Relaxed structures from a DFT study of Ru(acac)(CO)2 adsorbed on Ru(10-15)

They can include metastable forms and reference structures, such as a clean host or a free molecule. Learned potentials proposed many of the starting structures, and made any amorphous part.

A slab (C7H7O4Ru101), relaxed in rev-vdW-DF2 with the first 50 atoms held:
119
Lattice="14.2115 0 0 -6.4626 11.9131 0 0 0 25" pbc="T T F"
Ru 7.378 0.919 6
Ru 6.086 3.301 6
Ru 4.793 5.684 6
Ru 3.501 8.067 6
Ru 2.208 10.449 6
Ru 0.273 0.148 6.134
Ru -1.02 2.53 6.134
Ru -2.312 4.913 6.134
Ru -3.605 7.296 6.134
Ru -4.897 9.678 6.134
Ru 4.793 1.058 6.803
Ru 3.501 3.441 6.803
Ru 2.208 5.824 6.803
Ru 0.916 8.206 6.803
Ru -0.377 10.589 6.803
Ru 11.899 0.287 6.937
Ru 10.607 2.67 6.937
Ru 9.314 5.053 6.937
Ru 8.022 7.435 6.937
Ru 6.729 9.818 6.937
Ru 2.208 1.198 7.607
Ru 0.916 3.581 7.607
Ru -0.377 5.963 7.607
Ru -1.669 8.346 7.607
Ru -2.962 10.729 7.607
Ru 9.314 0.427 7.741
Ru 8.022 2.81 7.741
Ru 6.729 5.192 7.741
Ru 5.437 7.575 7.741
Ru 4.144 9.957 7.741
Ru -0.377 1.338 8.411
Ru -1.669 3.72 8.411
Ru -2.962 6.103 8.411
Ru -4.254 8.485 8.411
Ru -5.547 10.868 8.411
Ru 6.729 0.567 8.544
Ru 5.437 2.949 8.544
Ru 4.144 5.332 8.544
Ru 2.852 7.714 8.544
Ru 1.559 10.097 8.544
Ru 11.25 1.477 9.214
Ru 9.957 3.86 9.214
Ru 8.665 6.242 9.214
Ru 7.372 8.625 9.214
Ru 6.08 11.008 9.214
Ru 4.144 0.706 9.348
Ru 2.852 3.089 9.348
Ru 1.559 5.471 9.348
Ru 0.267 7.854 9.348
Ru -1.026 10.237 9.348
Ru 8.67 1.618 10.008
Ru 7.379 3.993 10.009
Ru 6.082 6.391 10.014
Ru 4.782 8.752 10.004
Ru 3.51 11.148 10.02
Ru 1.562 0.859 10.112
Ru 0.267 3.24 10.116
Ru -1.022 5.619 10.13
Ru -2.318 7.991 10.118
Ru -3.6 10.386 10.129
Ru 6.083 1.759 10.795
Ru 4.785 4.134 10.795
Ru 3.488 6.531 10.808
Ru 2.201 8.898 10.808
Ru 0.904 11.282 10.804
Ru 13.175 0.98 10.936
Ru 11.881 3.365 10.94
Ru 9.305 8.127 10.945
Ru 8.016 10.524 10.917
Ru 10.578 5.75 10.958
Ru 2.167 4.264 11.635
Ru 0.887 6.648 11.64
Ru -0.426 9.028 11.624
Ru -1.698 11.408 11.649
Ru 10.583 1.113 11.72
Ru 3.467 1.883 11.654
Ru 9.295 3.487 11.74
Ru 7.996 5.845 11.706
Ru 5.404 10.645 11.722
Ru 6.725 8.225 11.799
Ru 0.897 2.055 12.323
Ru -0.43 4.403 12.342
Ru -2.978 9.159 12.34
Ru -4.264 11.618 12.322
Ru -1.751 6.786 12.353
Ru 7.97 1.229 12.472
Ru 6.671 3.62 12.469
Ru 5.383 5.958 12.473
Ru 2.791 10.799 12.483
Ru 4.13 8.407 12.594
Ru 12.584 2.195 13.108
Ru 11.291 4.558 13.101
Ru 9.947 6.962 13.133
Ru 8.731 9.397 13.069
Ru 7.389 11.738 13.13
Ru 5.475 1.417 13.232
Ru 4.18 3.796 13.233
Ru 0.305 10.96 13.239
Ru 2.923 6.166 13.27
Ru 1.594 8.59 13.265
C 7.415 8.036 13.85
Ru 6.131 9.567 14.028
O 7.987 7.119 14.475
C 3.101 7.939 14.504
O 4.668 10.9 14.806
C 12.786 0.684 14.979
C 11.437 0.176 15.134
H 9.425 0.894 15.21
H 12.955 1.718 15.349
C 7.442 11.678 15.357
O 7.188 10.408 15.614
H 1.105 1.37 15.71
O 3.398 7.993 15.659
C 10.365 1.001 15.777
H 10.636 2.062 15.843
H -4.685 11.633 15.863
C 0.897 0.348 16.052
H 10.188 0.604 16.791
H 0.711 0.359 17.141

A slab (C7H7O4Ru101), relaxed in rev-vdW-DF2 with the first 50 atoms held:
119
Lattice="14.2115 0 0 -6.4626 11.9131 0 0 0 25" pbc="T T F"
Ru 7.378 0.919 6
Ru 6.086 3.301 6
Ru 4.793 5.684 6
Ru 3.501 8.067 6
Ru 2.208 10.449 6
Ru 0.273 0.148 6.134
Ru -1.02 2.53 6.134
Ru -2.312 4.913 6.134
Ru -3.605 7.296 6.134
Ru -4.897 9.678 6.134
Ru 4.793 1.058 6.803
Ru 3.501 3.441 6.803
Ru 2.208 5.824 6.803
Ru 0.916 8.206 6.803
Ru -0.377 10.589 6.803
Ru 11.899 0.287 6.937
Ru 10.607 2.67 6.937
Ru 9.314 5.053 6.937
Ru 8.022 7.435 6.937
Ru 6.729 9.818 6.937
Ru 2.208 1.198 7.607
Ru 0.916 3.581 7.607
Ru -0.377 5.963 7.607
Ru -1.669 8.346 7.607
Ru -2.962 10.729 7.607
Ru 9.314 0.427 7.741
Ru 8.022 2.81 7.741
Ru 6.729 5.192 7.741
Ru 5.437 7.575 7.741
Ru 4.144 9.957 7.741
Ru -0.377 1.338 8.411
Ru -1.669 3.72 8.411
Ru -2.962 6.103 8.411
Ru -4.254 8.485 8.411
Ru -5.547 10.868 8.411
Ru 6.729 0.567 8.544
Ru 5.437 2.949 8.544
Ru 4.144 5.332 8.544
Ru 2.852 7.714 8.544
Ru 1.559 10.097 8.544
Ru 11.25 1.477 9.214
Ru 9.957 3.86 9.214
Ru 8.665 6.242 9.214
Ru 7.372 8.625 9.214
Ru 6.08 11.008 9.214
Ru 4.144 0.706 9.348
Ru 2.852 3.089 9.348
Ru 1.559 5.471 9.348
Ru 0.267 7.854 9.348
Ru -1.026 10.237 9.348
Ru 8.67 1.617 10.025
Ru 7.371 4.007 10.013
Ru 6.092 6.389 10.005
Ru 4.792 8.76 10.013
Ru 3.497 11.152 10.027
Ru 1.561 0.851 10.117
Ru 0.273 3.231 10.123
Ru -1.02 5.609 10.117
Ru -2.31 7.999 10.112
Ru -3.602 10.38 10.113
Ru 6.076 1.765 10.794
Ru 4.79 4.138 10.787
Ru 3.494 6.528 10.787
Ru 2.208 8.901 10.795
Ru 0.912 11.29 10.789
Ru 13.174 0.979 10.947
Ru 11.881 3.361 10.946
Ru 10.603 5.743 10.938
Ru 9.299 8.129 10.932
Ru 8.01 10.523 10.937
Ru 3.469 1.881 11.644
Ru 2.173 4.262 11.648
Ru 0.883 6.648 11.646
Ru -0.402 9.034 11.636
Ru -1.693 11.418 11.636
Ru 10.549 1.098 11.736
Ru 9.292 3.52 11.69
Ru 8.003 5.882 11.743
Ru 6.708 8.266 11.743
Ru 5.431 10.633 11.69
Ru 0.869 2.026 12.349
Ru -0.415 4.395 12.348
Ru -1.707 6.797 12.334
Ru -2.997 9.171 12.333
Ru -4.285 11.548 12.335
Ru 7.965 1.284 12.489
Ru 6.666 3.661 12.461
Ru 5.385 6.007 12.471
Ru 4.115 8.361 12.461
Ru 2.83 10.745 12.493
Ru 11.313 4.645 13.129
Ru 9.986 6.983 13.082
Ru 8.711 9.33 13.082
Ru 7.476 11.716 13.129
Ru 12.518 2.166 13.223
Ru 4.163 3.837 13.215
Ru 2.902 6.163 13.214
Ru 5.41 1.447 13.282
Ru 1.575 8.504 13.273
Ru 0.221 10.91 13.263
C 12.183 0.396 14.444
Ru 10.378 1.024 14.393
C 10.849 2.875 14.447
O 8.288 1.53 14.615
O 3.181 10.92 14.625
C 7.241 0.804 15.042
H 5.485 2.296 14.957
O 10.555 3.936 15.012
H 2.343 8.201 14.989
O 6.443 11.471 14.998
C 1.993 10.46 15.052
C 0.861 11.305 15.304
C 6.135 1.595 15.657
C 2.039 9.102 15.676
H 0.078 10.886 15.943
H 5.436 0.977 16.233
H 1.111 8.838 16.194
H 6.561 2.394 16.284
H 2.899 9.046 16.365

A slab (C7H7O4Ru101), relaxed in rev-vdW-DF2 with the first 50 atoms held:
119
Lattice="14.2115 0 0 -6.4626 11.9131 0 0 0 25" pbc="T T F"
Ru 7.378 0.919 6
Ru 6.086 3.301 6
Ru 4.793 5.684 6
Ru 3.501 8.067 6
Ru 2.208 10.449 6
Ru 0.273 0.148 6.134
Ru -1.02 2.53 6.134
Ru -2.312 4.913 6.134
Ru -3.605 7.296 6.134
Ru -4.897 9.678 6.134
Ru 4.793 1.058 6.803
Ru 3.501 3.441 6.803
Ru 2.208 5.824 6.803
Ru 0.916 8.206 6.803
Ru -0.377 10.589 6.803
Ru 11.899 0.287 6.937
Ru 10.607 2.67 6.937
Ru 9.314 5.053 6.937
Ru 8.022 7.435 6.937
Ru 6.729 9.818 6.937
Ru 2.208 1.198 7.607
Ru 0.916 3.581 7.607
Ru -0.377 5.963 7.607
Ru -1.669 8.346 7.607
Ru -2.962 10.729 7.607
Ru 9.314 0.427 7.741
Ru 8.022 2.81 7.741
Ru 6.729 5.192 7.741
Ru 5.437 7.575 7.741
Ru 4.144 9.957 7.741
Ru -0.377 1.338 8.411
Ru -1.669 3.72 8.411
Ru -2.962 6.103 8.411
Ru -4.254 8.485 8.411
Ru -5.547 10.868 8.411
Ru 6.729 0.567 8.544
Ru 5.437 2.949 8.544
Ru 4.144 5.332 8.544
Ru 2.852 7.714 8.544
Ru 1.559 10.097 8.544
Ru 11.25 1.477 9.214
Ru 9.957 3.86 9.214
Ru 8.665 6.242 9.214
Ru 7.372 8.625 9.214
Ru 6.08 11.008 9.214
Ru 4.144 0.706 9.348
Ru 2.852 3.089 9.348
Ru 1.559 5.471 9.348
Ru 0.267 7.854 9.348
Ru -1.026 10.237 9.348
Ru 8.672 1.621 10.012
Ru 7.376 4 10.007
Ru 6.085 6.391 10.019
Ru 4.785 8.757 9.997
Ru 3.506 11.143 10.021
Ru 1.57 0.849 10.12
Ru 0.273 3.23 10.121
Ru -1.021 5.617 10.126
Ru -2.304 7.989 10.114
Ru -3.599 10.377 10.107
Ru 6.079 1.76 10.797
Ru 4.788 4.14 10.808
Ru 3.492 6.527 10.811
Ru 2.205 8.902 10.803
Ru 0.908 11.291 10.801
Ru 11.876 3.361 10.937
Ru 9.325 8.123 10.934
Ru 8.013 10.526 10.922
Ru 13.165 0.968 10.957
Ru 10.58 5.751 10.951
Ru 3.468 1.894 11.649
Ru 0.887 6.65 11.635
Ru -1.701 11.419 11.643
Ru 10.576 1.125 11.736
Ru 9.288 3.497 11.737
Ru 2.177 4.276 11.656
Ru 8.007 5.878 11.704
Ru 6.725 8.257 11.7
Ru -0.395 9.026 11.652
Ru 5.398 10.638 11.757
Ru 0.869 2.016 12.339
Ru -0.435 4.389 12.34
Ru -2.951 9.172 12.313
Ru -4.255 11.554 12.322
Ru -1.734 6.786 12.351
Ru 7.965 1.239 12.475
Ru 6.681 3.612 12.471
Ru 5.39 5.993 12.495
Ru 2.769 10.793 12.479
Ru 4.139 8.42 12.672
Ru 12.568 2.222 13.096
Ru 11.282 4.578 13.094
Ru 8.766 9.392 13.072
Ru 7.379 11.721 13.124
Ru 5.474 1.428 13.232
Ru 4.176 3.798 13.239
Ru 2.868 6.14 13.244
Ru 9.948 6.982 13.177
Ru 1.541 8.593 13.242
Ru 0.294 10.963 13.236
Ru 6.427 9.108 14.14
C 5.981 11.044 14.457
C 4.152 8.573 14.557
O 6.556 7.055 14.7
H 6.49 4.523 15.036
C 7.575 6.378 15.094
O 8.373 9.249 15.097
C 8.923 6.862 15.18
C 9.29 8.253 15.213
O 5.331 11.575 15.305
H 8.195 4.365 15.587
C 7.3 5.001 15.615
H -3.322 9.643 15.599
H 9.607 6.19 15.709
O 4.005 8.602 15.725
H -2.89 7.933 15.885
C -3.69 8.679 15.971
H 6.952 5.085 16.659
H -3.956 8.798 17.037

A slab (C7H7O4Ru101), relaxed in rev-vdW-DF2 with the first 50 atoms held:
119
Lattice="14.2115 0 0 -6.4626 11.9131 0 0 0 25" pbc="T T F"
Ru 7.378 0.919 6
Ru 6.086 3.301 6
Ru 4.793 5.684 6
Ru 3.501 8.067 6
Ru 2.208 10.449 6
Ru 0.273 0.148 6.134
Ru -1.02 2.53 6.134
Ru -2.312 4.913 6.134
Ru -3.605 7.296 6.134
Ru -4.897 9.678 6.134
Ru 4.793 1.058 6.803
Ru 3.501 3.441 6.803
Ru 2.208 5.824 6.803
Ru 0.916 8.206 6.803
Ru -0.377 10.589 6.803
Ru 11.899 0.287 6.937
Ru 10.607 2.67 6.937
Ru 9.314 5.053 6.937
Ru 8.022 7.435 6.937
Ru 6.729 9.818 6.937
Ru 2.208 1.198 7.607
Ru 0.916 3.581 7.607
Ru -0.377 5.963 7.607
Ru -1.669 8.346 7.607
Ru -2.962 10.729 7.607
Ru 9.314 0.427 7.741
Ru 8.022 2.81 7.741
Ru 6.729 5.192 7.741
Ru 5.437 7.575 7.741
Ru 4.144 9.957 7.741
Ru -0.377 1.338 8.411
Ru -1.669 3.72 8.411
Ru -2.962 6.103 8.411
Ru -4.254 8.485 8.411
Ru -5.547 10.868 8.411
Ru 6.729 0.567 8.544
Ru 5.437 2.949 8.544
Ru 4.144 5.332 8.544
Ru 2.852 7.714 8.544
Ru 1.559 10.097 8.544
Ru 11.25 1.477 9.214
Ru 9.957 3.86 9.214
Ru 8.665 6.242 9.214
Ru 7.372 8.625 9.214
Ru 6.08 11.008 9.214
Ru 4.144 0.706 9.348
Ru 2.852 3.089 9.348
Ru 1.559 5.471 9.348
Ru 0.267 7.854 9.348
Ru -1.026 10.237 9.348
Ru 8.676 1.62 10.016
Ru 7.376 4.004 10.007
Ru 6.083 6.385 10.009
Ru 4.801 8.771 10.012
Ru 3.5 11.156 10.017
Ru 1.57 0.853 10.113
Ru 0.281 3.231 10.119
Ru -1.015 5.614 10.123
Ru -2.308 7.998 10.129
Ru -3.603 10.373 10.124
Ru 6.083 1.757 10.799
Ru 4.787 4.141 10.799
Ru 3.495 6.525 10.796
Ru 2.197 8.899 10.804
Ru 0.891 11.286 10.791
Ru 13.171 0.976 10.933
Ru 11.881 3.364 10.941
Ru 10.594 5.736 10.926
Ru 9.291 8.133 10.926
Ru 7.998 10.513 10.934
Ru 2.185 4.271 11.649
Ru 0.887 6.655 11.641
Ru -0.385 9.052 11.619
Ru -1.706 11.417 11.636
Ru 10.586 1.124 11.735
Ru 3.478 1.886 11.655
Ru 9.288 3.499 11.732
Ru 8.006 5.891 11.716
Ru 6.714 8.263 11.735
Ru 5.401 10.645 11.752
Ru 0.873 2.014 12.33
Ru -0.377 4.369 12.313
Ru -4.3 11.552 12.329
Ru -1.738 6.776 12.369
Ru -3.036 9.182 12.364
Ru 7.974 1.251 12.474
Ru 6.675 3.613 12.474
Ru 5.378 6.011 12.475
Ru 4.118 8.393 12.468
Ru 2.831 10.763 12.473
Ru 12.605 2.177 13.084
Ru 9.908 6.918 13.106
Ru 8.694 9.383 13.083
Ru 7.411 11.736 13.085
Ru 5.488 1.446 13.241
Ru 4.189 3.825 13.233
Ru 11.32 4.549 13.166
Ru 2.896 6.211 13.229
Ru 1.601 8.582 13.259
Ru 0.281 10.939 13.299
Ru -0.734 8.678 14.375
O -1.72 6.849 14.488
C -1.134 10.605 14.726
H 0.47 5.344 14.759
C -1.674 5.568 14.949
H 8.007 4.574 14.95
O 9.686 6.618 15.047
C 9.996 5.337 15.211
C 11.347 4.889 15.356
C -0.34 5.118 15.474
O -1.813 11.237 15.47
H 9.152 3.38 15.628
C 8.865 4.439 15.626
H -0.329 4.044 15.701
H 11.492 3.939 15.876
C 0.2 8.587 15.986
H -0.125 5.679 16.402
H 8.539 4.734 16.638
O 0.796 8.553 16.981

A slab (C7H7O4Ru101), relaxed in rev-vdW-DF2 with the first 50 atoms held:
119
Lattice="14.2115 0 0 -6.4626 11.9131 0 0 0 25" pbc="T T F"
Ru 7.378 0.919 6
Ru 6.086 3.301 6
Ru 4.793 5.684 6
Ru 3.501 8.067 6
Ru 2.208 10.449 6
Ru 0.273 0.148 6.134
Ru -1.02 2.53 6.134
Ru -2.312 4.913 6.134
Ru -3.605 7.296 6.134
Ru -4.897 9.678 6.134
Ru 4.793 1.058 6.803
Ru 3.501 3.441 6.803
Ru 2.208 5.824 6.803
Ru 0.916 8.206 6.803
Ru -0.377 10.589 6.803
Ru 11.899 0.287 6.937
Ru 10.607 2.67 6.937
Ru 9.314 5.053 6.937
Ru 8.022 7.435 6.937
Ru 6.729 9.818 6.937
Ru 2.208 1.198 7.607
Ru 0.916 3.581 7.607
Ru -0.377 5.963 7.607
Ru -1.669 8.346 7.607
Ru -2.962 10.729 7.607
Ru 9.314 0.427 7.741
Ru 8.022 2.81 7.741
Ru 6.729 5.192 7.741
Ru 5.437 7.575 7.741
Ru 4.144 9.957 7.741
Ru -0.377 1.338 8.411
Ru -1.669 3.72 8.411
Ru -2.962 6.103 8.411
Ru -4.254 8.485 8.411
Ru -5.547 10.868 8.411
Ru 6.729 0.567 8.544
Ru 5.437 2.949 8.544
Ru 4.144 5.332 8.544
Ru 2.852 7.714 8.544
Ru 1.559 10.097 8.544
Ru 11.25 1.477 9.214
Ru 9.957 3.86 9.214
Ru 8.665 6.242 9.214
Ru 7.372 8.625 9.214
Ru 6.08 11.008 9.214
Ru 4.144 0.706 9.348
Ru 2.852 3.089 9.348
Ru 1.559 5.471 9.348
Ru 0.267 7.854 9.348
Ru -1.026 10.237 9.348
Ru 8.665 1.613 10.016
Ru 7.375 4 10.035
Ru 6.084 6.388 10.023
Ru 4.798 8.77 10.01
Ru 3.506 11.145 10.007
Ru 1.57 0.852 10.114
Ru 0.279 3.238 10.121
Ru -1.02 5.613 10.122
Ru -2.309 8.001 10.116
Ru -3.599 10.385 10.112
Ru 6.08 1.763 10.805
Ru 4.797 4.14 10.783
Ru 3.495 6.52 10.799
Ru 2.204 8.9 10.791
Ru 0.906 11.282 10.794
Ru 13.173 0.98 10.938
Ru 11.873 3.363 10.946
Ru 10.576 5.746 10.933
Ru 9.304 8.127 10.948
Ru 8.004 10.504 10.941
Ru 3.477 1.896 11.622
Ru 10.584 1.114 11.73
Ru 9.316 3.456 11.713
Ru 2.195 4.264 11.653
Ru 7.991 5.918 11.707
Ru 0.886 6.638 11.656
Ru 6.705 8.267 11.739
Ru -0.408 9.032 11.652
Ru 5.42 10.642 11.745
Ru -1.699 11.425 11.653
Ru 0.865 2.022 12.332
Ru -0.41 4.397 12.338
Ru -1.725 6.792 12.335
Ru -2.984 9.204 12.331
Ru -4.298 11.547 12.33
Ru 8.013 1.193 12.465
Ru 5.363 6.006 12.483
Ru 4.101 8.388 12.47
Ru 2.806 10.765 12.469
Ru 6.662 3.629 12.605
Ru 12.6 2.193 13.097
Ru 11.291 4.594 13.148
Ru 9.983 6.977 13.1
Ru 8.726 9.36 13.092
Ru 7.417 11.736 13.087
Ru 2.883 6.227 13.233
Ru 1.608 8.568 13.223
Ru 0.324 10.909 13.226
Ru 5.447 1.316 13.323
Ru 4.106 3.796 13.285
Ru 8.696 4.844 14.038
O 7.1 3.537 14.72
H 9.127 1.79 14.961
C 10.373 4.268 14.97
H 2.44 1.544 15.145
C 4.503 2.161 15.249
C 7.065 2.333 15.248
O 4.239 3.484 15.215
C 8.331 6.248 15.231
C 5.841 1.654 15.477
H 3.561 0.228 15.595
C 3.35 1.3 15.711
C 8.351 1.757 15.746
H 5.922 0.703 16.009
O 10.798 3.925 16.022
O 8.083 7.098 15.986
H 8.232 0.725 16.095
H 8.72 2.386 16.574
H 3.157 1.512 16.778
